Relaxed surfaces of TiO (P-62m)

Miller indices refer to the conventional cell with roughly a = 5.0 Å, c = 2.9 Å. A slab's termination, or an adsorbate's site, needn't be the most stable one. Unless it was free, the lattice is the bulk crystal's, which may come from another functional.

A (10-11) slab (15 O and 15 Ti atoms), relaxed in r2SCAN+rVV10:
30
Lattice="4.9657 0 0 2.4829 5.1657 0 0 0 26.1115" pbc="T T F"
O 4.04 3.101 7.455
Ti 4.912 4.7 7.969
O 1.949 1.563 8.267
Ti 4.981 1.688 8.335
Ti 2.467 3.52 8.655
O 4.002 0.215 9.227
O 3.983 4.576 9.752
Ti 2.481 1.188 10.265
O 1.963 3.18 10.672
Ti 4.972 3.174 10.683
Ti 7.445 5.161 11.065
O 3.985 1.759 11.614
O 1.501 1.001 12.115
Ti 2.483 2.771 12.657
Ti 4.965 4.757 13.056
O 6.923 4.757 13.056
Ti 4.966 1.577 13.455
O 3.984 3.347 13.997
O 1.502 2.588 14.498
Ti 2.479 4.352 15.047
Ti 2.489 1.173 15.429
O 4.445 1.168 15.439
Ti 4.964 3.16 15.847
O 3.983 4.937 16.36
O 6.484 4.133 16.885
Ti 4.95 0.828 17.456
Ti 2.499 2.66 17.777
O 4.432 2.784 17.844
Ti 4.912 4.813 18.142
O 1.557 1.247 18.656

A (11-20) slab (15 O and 15 Ti atoms), relaxed in r2SCAN+rVV10 with the first 11 atoms held:
30
Lattice="2.8619 0 0 0 8.6009 0 0 0 25.6117" pbc="T T F"
Ti 0 0 10.813
Ti 1.431 2.867 10.813
Ti 1.431 5.734 10.813
O 0 2.603 12.316
O 0 5.998 12.316
O 0 0 12.774
Ti 1.431 1.433 13.296
Ti 0 4.3 13.296
Ti 1.431 7.167 13.296
O 0 1.698 14.799
O 0 6.903 14.799
O 0 2.623 7.463
O 0 5.978 7.463
O 0 0 7.812
Ti 1.431 1.471 8.285
Ti 0 4.3 8.325
Ti 1.431 7.13 8.285
O 0 1.692 9.851
O 0 6.909 9.851
O 0 4.3 10.29
O 0 4.3 15.241
Ti 0 0 15.843
Ti 1.431 2.874 15.764
Ti 1.431 5.727 15.764
O 0 2.655 17.268
O 0 5.946 17.268
Ti 1.431 1.418 18.103
Ti 1.431 7.183 18.103
O 0 0 18.294
Ti 0 4.3 18.305

A (11-21) slab (18 O and 18 Ti atoms), relaxed in r2SCAN+rVV10 with the first 12 atoms held:
36
Lattice="5.7314 0 0 -0.7221 5.6857 0 0 0 25.015" pbc="T T F"
Ti 2.144 0.265 11.101
Ti -0.008 2.16 11.101
O 4.16 0.785 11.298
O 0.254 4.226 11.298
O 2.009 2.28 11.644
Ti 4.287 4.866 12.039
Ti 3.573 1.887 12.976
Ti 1.421 3.782 12.976
O 2.406 0.162 13.174
O -0.142 2.407 13.174
O 3.438 3.902 13.52
Ti 0.707 0.802 13.914
O 3.191 1.003 7.5
Ti 4.242 2.744 7.5
O 0.593 3.292 7.5
Ti 2.188 4.554 7.5
O 4.151 4.711 7.908
Ti 1.52 1.726 8.249
Ti 4.307 0.533 9.212
Ti -0.014 4.339 9.212
O 4.571 2.608 9.458
O 2.011 4.863 9.458
O 0.609 0.691 9.683
Ti 2.858 3.244 10.163
Ti 5 3.508 14.86
Ti 2.85 5.402 14.86
O 3.793 1.794 15.046
O 1.302 3.989 15.046
O 4.865 5.522 15.381
Ti 2.112 2.397 15.9
Ti 5.044 1.398 16.661
Ti 0.752 5.18 16.661
O 5.257 3.409 16.902
O 2.72 5.644 16.902
O 1.168 1.326 17.225
Ti 3.577 4.06 17.474
